Relaxed structures: P4/nmm ZrSiS(001) on I41/amd Mo2N(101)

8 cells of ZrSiS(001) on 5 of Mo2N(101), with [120] along [1-3-1]; the film is strained by −1.1% and −3.8% in the plane and +2.6% along its normal. The learned potential PET-MAD placed the film on the substrate, for up to three pairs of terminations. DFT then relaxed up to 6 Å on each side of the interface, with the rest of the substrate held and the rest of the film rigid, and the same atoms of each slab alone.

The interface (80 Mo, 40 N, 32 S, 32 Si and 32 Zr atoms), relaxed in r2SCAN+rVV10:
216
Lattice="6.3829 4.4924 0 -8.5105 8.9848 0 0 0 43.2" pbc="T T F"
N 2.12 1.973 6.503
N -4.263 6.466 6.503
N -0.008 6.466 6.503
N 4.248 6.466 6.503
N -2.135 10.958 6.503
Mo -0.005 1.972 6.728
Mo -2.133 6.464 6.728
Mo 2.123 6.464 6.728
Mo -4.26 10.957 6.728
Mo -0.005 10.957 6.728
N -0.007 0.134 7.379
N -2.134 4.626 7.379
N 2.121 4.626 7.379
N -4.262 9.119 7.379
N -0.007 9.119 7.379
Mo -4.259 4.707 7.545
Mo -0.004 4.707 7.545
Mo 4.252 4.707 7.545
Mo -6.386 9.199 7.545
Mo -2.131 9.199 7.545
Mo -2.125 2.884 8.378
Mo 2.13 2.884 8.378
Mo -4.253 7.376 8.378
Mo 0.003 7.376 8.378
Mo -2.125 11.869 8.378
Mo -0.001 1.282 9.254
Mo -2.129 5.774 9.254
Mo 2.127 5.774 9.254
Mo -4.256 10.267 9.254
Mo -0.001 10.267 9.254
Mo 0 4.1 10.183
Mo 4.255 4.1 10.183
Mo -6.383 8.593 10.183
Mo -2.128 8.593 10.183
Mo 2.127 8.593 10.183
N -2.134 3.945 10.277
N 2.122 3.945 10.277
N -4.261 8.438 10.277
N -0.006 8.438 10.277
N -2.134 12.93 10.277
Mo 2.128 2.106 11.24
N -0.004 2.214 11.158
Mo -4.255 6.599 11.24
Mo 0 6.599 11.24
Mo 4.255 6.599 11.24
N -2.132 6.706 11.158
N 2.124 6.706 11.158
Mo -2.128 11.091 11.24
N -4.259 11.199 11.158
N -0.004 11.199 11.158
Mo 0 0.364 12.177
Mo -2.128 4.856 12.177
Mo 2.128 4.856 12.177
Mo -4.255 9.349 12.177
Mo 0 9.349 12.177
Mo 0 3.31 13.009
Mo 4.255 3.31 13.009
Mo -6.383 7.802 13.009
Mo -2.128 7.802 13.009
Mo 2.128 7.802 13.009
Mo 2.128 1.567 13.945
Mo -4.255 6.06 13.945
Mo 0 6.06 13.945
Mo 4.255 6.06 13.945
Mo -2.128 10.552 13.945
N 0 1.47 13.998
N -2.128 5.962 13.998
N 2.128 5.962 13.998
N -4.255 10.454 13.998
N 0 10.454 13.998
N 0 4.22 14.935
N 4.255 4.22 14.935
N -6.383 8.712 14.935
N -2.128 8.712 14.935
N 2.128 8.712 14.935
Mo -2.128 4.122 14.988
Mo 2.128 4.122 14.988
Mo -4.255 8.614 14.988
Mo 0 8.614 14.988
Mo -2.128 13.106 14.988
Mo 0.022 2.375 15.928
Mo -6.367 6.865 15.906
Mo -2.125 6.874 15.918
Mo 2.128 6.869 15.914
Mo -4.254 11.356 15.914
Mo -4.247 5.38 16.71
Mo 0.01 5.356 16.713
Mo -6.405 9.817 16.718
Mo -2.134 9.798 16.709
Mo 4.259 5.29 16.759
Mo 2.132 3.567 17.65
Mo -4.245 8.093 17.598
Mo -2.109 3.416 17.677
N -6.391 8.016 17.741
Mo -0.009 8.038 17.696
N 2.137 8.092 17.738
Mo -2.149 12.524 17.653
N 0.005 3.561 17.761
N -2.136 8.034 17.835
N 4.245 3.548 17.891
Mo 2.161 6.18 18.53
Mo -0.054 1.687 18.637
N 2.103 1.692 18.613
Mo -2.104 6.095 18.649
N -4.237 6.277 18.634
Mo -4.254 10.6 18.636
Mo -0.032 10.592 18.634
N 0.031 6.155 18.679
N -2.125 10.653 18.67
N 4.229 6.098 18.921
Mo 2.116 8.924 19.646
Mo -6.42 8.816 19.663
Mo 0.053 4.375 19.756
Mo -2.139 8.861 19.786
Mo 4.23 4.189 19.889
Mo -2.113 3.236 20.311
Mo -4.476 7.376 20.3
Mo 2.204 2.601 20.366
Mo 0.086 7.388 20.378
Mo -2.173 11.714 20.372
S -2.966 4.931 22.006
S 0.486 5.53 22.014
S -6.8 7.812 21.979
S -4.059 11.732 22.025
S 4.012 6.033 22.057
S -3.324 8.42 22.091
S -0.002 8.923 22.223
S 1.037 2.196 22.332
Zr -0.965 3.601 23.133
Zr 2.516 4.164 23.147
Zr 5.979 4.685 23.135
Zr -4.869 6.378 23.131
Zr -1.449 6.964 23.143
Zr 1.987 7.519 23.096
Zr -5.447 9.778 23.101
Zr -1.976 10.36 23.113
Si -0.658 1.903 25.321
Si 2.803 2.47 25.321
Si -2.653 3.299 25.3
Si 0.8 3.874 25.315
Si 4.264 4.428 25.293
Si -1.197 5.27 25.32
Si 2.263 5.844 25.317
Si -3.185 6.667 25.305
Si 0.271 7.228 25.303
Si -5.173 8.075 25.305
Si -1.726 8.639 25.322
Si 1.738 9.183 25.323
Si -7.166 9.479 25.298
Si -3.716 10.049 25.288
Si -0.255 10.609 25.299
Si -2.25 12.011 25.315
Zr 1.072 2.18 27.51
Zr -2.918 4.988 27.51
Zr 0.54 5.55 27.51
Zr 3.997 6.111 27.51
Zr -6.907 7.796 27.51
Zr -3.449 8.357 27.51
Zr 0.008 8.919 27.51
Zr -3.981 11.727 27.51
S -0.923 3.585 28.441
S 2.534 4.146 28.441
S 5.992 4.708 28.441
S -4.912 6.392 28.441
S -1.455 6.954 28.441
S 2.002 7.516 28.441
S -5.444 9.762 28.441
S -1.987 10.323 28.441
S 1.071 2.178 30.497
S -2.918 4.986 30.497
S 0.539 5.548 30.497
S 3.997 6.109 30.497
S -6.907 7.794 30.497
S -3.45 8.355 30.497
S 0.007 8.917 30.497
S -3.982 11.725 30.497
Zr -0.923 3.582 31.43
Zr 2.534 4.143 31.43
Zr 5.991 4.705 31.43
Zr -4.913 6.39 31.43
Zr -1.455 6.951 31.43
Zr 2.002 7.513 31.43
Zr -5.445 9.759 31.43
Zr -1.987 10.321 31.43
Si -0.658 1.896 33.614
Si 2.8 2.458 33.614
Si -2.651 3.302 33.603
Si 0.806 3.864 33.603
Si 4.263 4.425 33.603
Si -1.19 5.266 33.614
Si 2.268 5.827 33.614
Si -3.183 6.671 33.603
Si 0.274 7.233 33.603
Si -5.179 8.073 33.614
Si -1.721 8.635 33.614
Si 1.736 9.197 33.614
Si -7.173 9.479 33.603
Si -3.715 10.041 33.603
Si -0.258 10.602 33.603
Si -2.253 12.004 33.614
Zr 1.075 2.18 35.787
Zr -2.914 4.987 35.787
Zr 0.543 5.549 35.787
Zr 4 6.11 35.787
Zr -6.904 7.795 35.787
Zr -3.446 8.357 35.787
Zr 0.011 8.918 35.787
Zr -3.978 11.726 35.787
S -0.92 3.583 36.788
S 2.538 4.144 36.788
S 5.995 4.706 36.788
S -4.909 6.391 36.788
S -1.452 6.952 36.788
S 2.006 7.514 36.788
S -5.441 9.76 36.788
S -1.984 10.322 36.788

The strained slab of P4/nmm ZrSiS(001) alone (32 S, 32 Si and 32 Zr atoms), relaxed in r2SCAN+rVV10:
96
Lattice="6.3829 4.4924 0 -8.5105 8.9848 0 0 0 28" pbc="T T F"
S 1.075 2.102 6.642
S -2.914 4.91 6.642
S 0.543 5.471 6.642
S 4.001 6.033 6.642
S -6.903 7.717 6.642
S -3.446 8.279 6.642
S 0.011 8.84 6.642
S -3.978 11.648 6.642
Zr -0.919 3.506 7.663
Zr 2.538 4.067 7.663
Zr 5.995 4.629 7.663
Zr -4.909 6.314 7.663
Zr -1.451 6.875 7.663
Zr 2.006 7.437 7.662
Zr -5.441 9.683 7.663
Zr -1.983 10.245 7.663
Si -2.649 3.225 9.839
Si 0.809 3.787 9.839
Si 4.266 4.349 9.839
Si -3.181 6.595 9.839
Si 0.277 7.157 9.839
Si -7.17 9.403 9.839
Si -3.712 9.964 9.839
Si -0.255 10.526 9.839
Si -0.654 1.821 9.853
Si 2.804 2.383 9.853
Si -1.186 5.191 9.853
Si 2.272 5.752 9.853
Si -5.175 7.998 9.853
Si -1.717 8.56 9.853
Si 1.74 9.121 9.853
Si -2.249 11.93 9.853
Zr 1.075 2.103 12.045
Zr -2.914 4.91 12.045
Zr 0.543 5.472 12.045
Zr 4 6.033 12.045
Zr -6.904 7.718 12.045
Zr -3.446 8.28 12.045
Zr 0.011 8.841 12.045
Zr -3.978 11.649 12.045
S -0.92 3.507 12.976
S 2.538 4.068 12.976
S 5.995 4.63 12.976
S -4.909 6.315 12.976
S -1.452 6.876 12.976
S 2.006 7.438 12.976
S -5.441 9.684 12.976
S -1.984 10.246 12.976
S 1.075 2.101 15.032
S -2.915 4.908 15.032
S 0.543 5.47 15.032
S 4 6.031 15.032
S -6.904 7.716 15.032
S -3.447 8.278 15.032
S 0.011 8.839 15.032
S -3.979 11.647 15.032
Zr -0.92 3.504 15.965
Zr 2.537 4.066 15.965
Zr 5.995 4.627 15.965
Zr -4.909 6.312 15.965
Zr -1.452 6.873 15.965
Zr 2.005 7.435 15.965
Zr -5.441 9.681 15.965
Zr -1.984 10.243 15.965
Si -0.654 1.819 18.149
Si 2.803 2.38 18.149
Si -2.648 3.224 18.137
Si 0.809 3.786 18.137
Si 4.267 4.347 18.137
Si -1.186 5.188 18.149
Si 2.271 5.749 18.149
Si -3.18 6.594 18.137
Si 0.277 7.155 18.137
Si -5.176 7.996 18.149
Si -1.718 8.557 18.149
Si 1.739 9.119 18.149
Si -7.169 9.401 18.137
Si -3.712 9.963 18.137
Si -0.255 10.524 18.137
Si -2.25 11.927 18.149
Zr 1.078 2.102 20.322
Zr -2.911 4.91 20.322
Zr 0.546 5.471 20.322
Zr 4.004 6.033 20.322
Zr -6.9 7.717 20.322
Zr -3.443 8.279 20.322
Zr 0.015 8.84 20.322
Zr -3.975 11.648 20.322
S -0.916 3.505 21.322
S 2.541 4.067 21.322
S 5.998 4.628 21.322
S -4.906 6.313 21.322
S -1.448 6.874 21.322
S 2.009 7.436 21.322
S -5.438 9.682 21.322
S -1.98 10.244 21.322

The interface (80 Mo, 40 N, 32 S, 32 Si and 32 Zr atoms), relaxed in r2SCAN+rVV10:
216
Lattice="6.3829 4.4924 0 -8.5105 8.9848 0 0 0 44.8" pbc="T T F"
N 0 0.082 7.135
N -2.128 4.574 7.135
N 2.128 4.574 7.135
N -4.255 9.067 7.135
N 0 9.067 7.135
Mo -4.255 4.817 7.34
Mo 0.001 4.817 7.34
Mo 4.256 4.817 7.34
Mo -6.382 9.309 7.34
Mo -2.127 9.309 7.34
Mo -2.124 2.863 8.152
Mo 2.131 2.863 8.152
Mo -4.252 7.356 8.152
Mo 0.004 7.356 8.152
Mo -2.124 11.848 8.152
Mo 0.006 1.32 8.905
Mo -2.122 5.812 8.905
Mo 2.133 5.812 8.905
Mo -4.25 10.304 8.905
Mo 0.006 10.304 8.905
Mo 0.004 4.06 9.772
Mo 4.259 4.06 9.772
Mo -6.379 8.553 9.772
Mo -2.124 8.553 9.772
Mo 2.131 8.553 9.772
N -2.131 3.928 9.922
N 2.125 3.928 9.922
N -4.258 8.42 9.922
N -0.003 8.42 9.922
N -2.131 12.912 9.922
N -0.003 2.241 10.851
N -2.13 6.734 10.851
N 2.125 6.734 10.851
N -4.258 11.226 10.851
N -0.003 11.226 10.851
Mo 2.129 2.125 11.002
Mo -4.254 6.617 11.002
Mo 0.001 6.617 11.002
Mo 4.257 6.617 11.002
Mo -2.126 11.11 11.002
Mo 0.004 0.396 11.84
Mo -2.124 4.888 11.84
Mo 2.131 4.888 11.84
Mo -4.252 9.381 11.84
Mo 0.004 9.381 11.84
Mo 0 3.31 12.672
Mo 4.255 3.31 12.672
Mo -6.383 7.802 12.672
Mo -2.128 7.802 12.672
Mo 2.128 7.802 12.672
Mo 2.128 1.567 13.609
Mo -4.255 6.06 13.609
Mo 0 6.06 13.609
Mo 4.255 6.06 13.609
Mo -2.128 10.552 13.609
N 0 1.47 13.661
N -2.128 5.962 13.661
N 2.128 5.962 13.661
N -4.255 10.454 13.661
N 0 10.454 13.661
N 0 4.22 14.598
N 4.255 4.22 14.598
N -6.383 8.712 14.598
N -2.128 8.712 14.598
N 2.128 8.712 14.598
Mo -2.128 4.122 14.651
Mo 2.128 4.122 14.651
Mo -4.255 8.614 14.651
Mo 0 8.614 14.651
Mo -2.128 13.106 14.651
Mo 0 2.379 15.588
Mo -6.383 6.872 15.588
Mo -2.128 6.872 15.588
Mo 2.128 6.872 15.588
Mo -4.255 11.364 15.588
Mo -0.011 5.315 16.403
Mo 4.237 5.296 16.415
Mo -4.25 5.361 16.39
Mo -6.405 9.768 16.425
Mo -2.116 9.845 16.398
Mo -2.144 3.557 17.337
Mo 2.129 3.587 17.269
Mo -4.259 8.083 17.331
N 0.012 3.473 17.389
N 4.244 3.472 17.406
N -6.387 7.921 17.41
N -2.125 8.016 17.372
Mo 0 8.031 17.373
N 2.132 8.023 17.366
Mo -2.128 12.555 17.351
N 2.122 1.791 18.33
N -4.271 6.224 18.338
N 0.003 6.16 18.339
Mo -2.114 6.172 18.38
Mo 2.129 6.187 18.408
N 4.256 6.206 18.362
N -2.138 10.696 18.372
Mo -0.005 1.669 18.474
Mo -4.263 10.645 18.465
Mo -0.017 10.6 18.497
Mo -0.033 4.36 19.373
Mo 4.332 4.397 19.387
Mo -2.189 8.882 19.422
Mo 2.134 8.902 19.396
Mo -6.393 8.967 19.365
Mo -2.133 2.829 20.14
Mo -4.277 7.36 20.067
Mo 0.035 7.375 20.136
Mo -2.145 11.825 20.126
Mo 2.152 2.729 20.154
Mo 2.142 5.339 20.943
N -4.23 5.626 20.923
Mo -2.035 5.305 20.972
N 0.073 5.526 20.981
Mo -4.355 9.937 21.029
N -2.181 10.059 20.984
Mo -0.071 1.003 21.062
N 4.215 5.488 21.118
N -6.491 9.968 21.162
Mo -0.007 9.612 21.261
S 2.939 3.036 22.933
S -2.114 12.54 22.865
S -4.912 8.539 23.041
S -0.473 2.415 23.114
S 2.306 6.353 23.171
S -4.689 5.155 23.297
S -1.211 5.757 23.264
S -1.51 9.137 23.252
Zr 4.393 4.947 24.041
Zr -6.994 9.986 24.043
Zr -2.569 3.782 24.112
Zr 0.929 4.354 24.137
Zr -3.583 10.572 24.11
Zr -3.085 7.17 24.2
Zr 0.348 7.715 24.192
Zr -0.159 11.139 24.154
Si -0.272 0.72 26.257
Si 1.195 2.671 26.289
Si -0.82 4.071 26.289
Si 2.65 4.643 26.28
Si -2.824 5.47 26.334
Si 0.643 6.029 26.336
Si 4.107 6.597 26.297
Si -4.808 6.9 26.318
Si -1.355 7.449 26.335
Si 2.103 8.003 26.314
Si -6.794 8.329 26.298
Si -3.334 8.875 26.323
Si 0.109 9.426 26.349
Si -5.318 10.276 26.27
Si -1.874 10.845 26.298
Si -3.865 12.251 26.279
Zr -0.548 2.401 28.505
Zr 2.909 2.962 28.505
Zr -4.538 5.209 28.505
Zr -1.08 5.77 28.505
Zr 2.377 6.332 28.505
Zr -5.07 8.578 28.505
Zr -1.612 9.139 28.505
Zr -2.144 12.509 28.505
S -2.543 3.805 29.437
S 0.914 4.367 29.437
S 4.372 4.928 29.437
S -3.075 7.175 29.437
S 0.382 7.736 29.437
S -7.064 9.982 29.437
S -3.607 10.544 29.437
S -0.15 11.105 29.437
S -0.549 2.399 31.492
S 2.909 2.96 31.492
S -4.538 5.207 31.492
S -1.081 5.768 31.492
S 2.377 6.33 31.492
S -5.07 8.576 31.492
S -1.613 9.137 31.492
S -2.145 12.507 31.492
Zr -2.544 3.802 32.425
Zr 0.914 4.364 32.425
Zr 4.371 4.926 32.425
Zr -3.075 7.172 32.425
Zr 0.382 7.733 32.425
Zr -7.065 9.98 32.425
Zr -3.607 10.541 32.425
Zr -0.15 11.103 32.425
Si -0.282 0.715 34.598
Si 1.18 2.678 34.609
Si -0.814 4.084 34.598
Si 2.643 4.646 34.598
Si -2.81 5.486 34.609
Si 0.648 6.048 34.609
Si 4.105 6.609 34.609
Si -4.803 6.892 34.598
Si -1.346 7.454 34.598
Si 2.111 8.015 34.598
Si -6.799 8.294 34.609
Si -3.342 8.855 34.609
Si 0.116 9.417 34.609
Si -5.335 10.261 34.598
Si -1.878 10.823 34.598
Si -3.873 12.225 34.609
Zr -0.545 2.4 36.782
Zr 2.912 2.962 36.782
Zr -4.534 5.208 36.782
Zr -1.077 5.77 36.782
Zr 2.38 6.331 36.782
Zr -5.066 8.577 36.782
Zr -1.609 9.139 36.782
Zr -2.141 12.508 36.782
S -2.54 3.803 37.783
S 0.918 4.365 37.783
S 4.375 4.927 37.783
S -3.072 7.173 37.783
S 0.386 7.734 37.783
S -7.061 9.98 37.783
S -3.604 10.542 37.783
S -0.146 11.104 37.783

The interface (80 Mo, 40 N, 32 S, 32 Si and 32 Zr atoms), relaxed in r2SCAN+rVV10:
216
Lattice="6.3829 4.4924 0 -8.5105 8.9848 0 0 0 44.8" pbc="T T F"
Mo -4.259 4.589 7.138
Mo -0.004 4.589 7.138
Mo 4.251 4.589 7.138
Mo -6.387 9.081 7.138
Mo -2.132 9.081 7.138
Mo -2.123 3.605 8.12
Mo 2.132 3.605 8.12
Mo -4.251 8.097 8.12
Mo 0.005 8.097 8.12
Mo -2.123 12.59 8.12
N 2.132 1.623 8.347
N -4.25 6.115 8.347
N 0.005 6.115 8.347
N 4.26 6.115 8.347
N -2.123 10.608 8.347
Mo 0.005 2.026 8.795
Mo -2.123 6.519 8.795
Mo 2.132 6.519 8.795
Mo -4.251 11.011 8.795
Mo 0.005 11.011 8.795
N -0.006 0.173 9.793
Mo -4.257 4.624 9.844
Mo -0.001 4.624 9.844
Mo 4.254 4.624 9.844
N -2.133 4.665 9.793
N 2.122 4.665 9.793
Mo -6.384 9.117 9.844
Mo -2.129 9.117 9.844
N -4.261 9.157 9.793
N -0.006 9.157 9.793
Mo -2.127 2.851 10.791
Mo 2.128 2.851 10.791
Mo -4.255 7.343 10.791
Mo 0.001 7.343 10.791
Mo -2.127 11.836 10.791
Mo 0.001 1.339 11.545
Mo -2.126 5.831 11.545
Mo 2.129 5.831 11.545
Mo -4.254 10.324 11.545
Mo 0.001 10.324 11.545
Mo 0 4.045 12.499
Mo 4.255 4.045 12.499
Mo -6.383 8.537 12.499
Mo -2.128 8.537 12.499
Mo 2.128 8.537 12.499
N -2.128 3.947 12.552
N 2.128 3.947 12.552
N -4.255 8.439 12.552
N 0 8.439 12.552
N -2.128 12.931 12.552
Mo 2.128 2.106 13.541
N 0 2.204 13.489
Mo -4.255 6.599 13.541
Mo 0 6.599 13.541
Mo 4.255 6.599 13.541
N -2.128 6.697 13.489
N 2.128 6.697 13.489
Mo -2.128 11.091 13.541
N -4.255 11.189 13.489
N 0 11.189 13.489
Mo 0 0.364 14.478
Mo -2.128 4.856 14.478
Mo 2.128 4.856 14.478
Mo -4.255 9.349 14.478
Mo 0 9.349 14.478
Mo 0 3.31 15.31
Mo 4.255 3.31 15.31
Mo -6.383 7.802 15.31
Mo -2.128 7.802 15.31
Mo 2.128 7.802 15.31
Mo 2.123 1.604 16.247
Mo 4.253 6.084 16.238
N -0.017 1.445 16.281
N -2.141 5.925 16.279
N 2.113 5.931 16.279
Mo -4.259 6.089 16.255
Mo -0.002 6.078 16.254
N -4.266 10.433 16.284
N -0.011 10.429 16.286
Mo -2.131 10.611 16.257
N 0.013 4.228 17.217
N 4.256 4.249 17.214
N -6.371 8.749 17.197
N 2.153 8.722 17.195
N -2.104 8.76 17.169
Mo -2.11 4.087 17.266
Mo 2.132 4.104 17.283
Mo -4.249 8.631 17.336
Mo 0.02 8.61 17.307
Mo -2.138 13.123 17.329
Mo 0.033 2.403 18.236
Mo -6.397 6.936 18.214
Mo 2.146 6.902 18.224
Mo -2.112 6.951 18.176
Mo -4.238 11.428 18.225
Mo -4.275 5.386 19.036
Mo -0.003 5.39 19.076
Mo -6.396 9.851 19.128
Mo -2.134 9.893 19.088
Mo 4.248 5.342 19.164
Mo 2.112 3.54 19.928
Mo -2.124 3.554 19.9
N -0.001 3.59 19.94
Mo -4.232 8.072 19.917
Mo -2.133 12.589 19.92
Mo 0.027 8.04 19.953
N -2.11 8.091 19.991
N 2.153 8.07 19.955
N 4.258 3.532 20.051
N -6.399 8.053 20.054
N -4.103 6.206 20.828
Mo -2.016 6.236 20.814
N -2.132 10.809 20.785
Mo -0.113 1.83 20.938
N 2.018 1.784 20.922
Mo 2.085 6.258 20.911
Mo -4.389 10.693 20.914
Mo 0.217 10.72 20.907
N 0.027 6.163 20.964
N 4.184 6.268 20.98
S 2.507 4.243 22.868
S 6.089 4.72 22.939
S -0.839 3.559 23.025
S -1.553 6.973 23.144
S 1.998 7.534 23.072
S -5.295 9.784 23.104
S -5.05 6.408 23.208
S -1.973 10.318 23.307
Zr 4.033 6.126 24.025
Zr 1.117 2.203 24.081
Zr -2.912 4.982 24.07
Zr 0.545 5.562 24.069
Zr -6.904 7.815 24.138
Zr -0.017 8.927 24.111
Zr -3.963 11.768 24.078
Zr -3.448 8.382 24.163
Si -0.639 1.917 26.24
Si -1.183 5.274 26.248
Si 2.281 5.844 26.239
Si 2.821 2.492 26.253
Si -2.639 3.308 26.255
Si 0.822 3.883 26.257
Si 4.274 4.461 26.252
Si -3.184 6.67 26.291
Si 0.28 7.237 26.277
Si -5.171 8.094 26.291
Si -1.718 8.644 26.295
Si 1.742 9.203 26.259
Si -7.155 9.513 26.282
Si -3.705 10.07 26.305
Si -0.254 10.616 26.31
Si -2.243 12.038 26.279
Zr -0.913 3.599 28.471
Zr 2.544 4.161 28.471
Zr 6.002 4.723 28.471
Zr -4.902 6.407 28.471
Zr -1.445 6.969 28.471
Zr 2.012 7.53 28.471
Zr -5.434 9.777 28.471
Zr -1.977 10.338 28.471
S 1.081 2.196 29.403
S -2.908 5.004 29.403
S 0.549 5.565 29.403
S 4.007 6.127 29.403
S -6.897 7.811 29.403
S -3.44 8.373 29.403
S 0.018 8.935 29.403
S -3.972 11.742 29.403
S -0.913 3.597 31.459
S 2.544 4.159 31.459
S 6.001 4.721 31.459
S -4.903 6.405 31.459
S -1.445 6.967 31.459
S 2.012 7.528 31.459
S -5.435 9.774 31.459
S -1.977 10.336 31.459
Zr 1.081 2.193 32.392
Zr -2.908 5.001 32.392
Zr 0.549 5.563 32.392
Zr 4.006 6.124 32.392
Zr -6.898 7.809 32.392
Zr -3.44 8.37 32.392
Zr 0.017 8.932 32.392
Zr -3.972 11.74 32.392
Si -0.647 1.913 34.564
Si 2.81 2.475 34.564
Si -2.643 3.315 34.575
Si 0.815 3.877 34.575
Si 4.272 4.439 34.575
Si -1.179 5.283 34.564
Si 2.278 5.844 34.564
Si -3.174 6.685 34.575
Si 0.283 7.246 34.575
Si -5.168 8.091 34.564
Si -1.711 8.652 34.564
Si 1.746 9.214 34.564
Si -7.164 9.492 34.575
Si -3.706 10.054 34.575
Si -0.249 10.616 34.575
Si -2.243 12.021 34.564
Zr -0.91 3.599 36.749
Zr 2.548 4.16 36.749
Zr 6.005 4.722 36.749
Zr -4.899 6.406 36.749
Zr -1.442 6.968 36.749
Zr 2.016 7.53 36.749
Zr -5.431 9.776 36.749
Zr -1.973 10.337 36.749
S 1.085 2.194 37.749
S -2.904 5.002 37.749
S 0.553 5.564 37.749
S 4.01 6.125 37.749
S -6.894 7.81 37.749
S -3.436 8.371 37.749
S 0.021 8.933 37.749
S -3.968 11.741 37.749
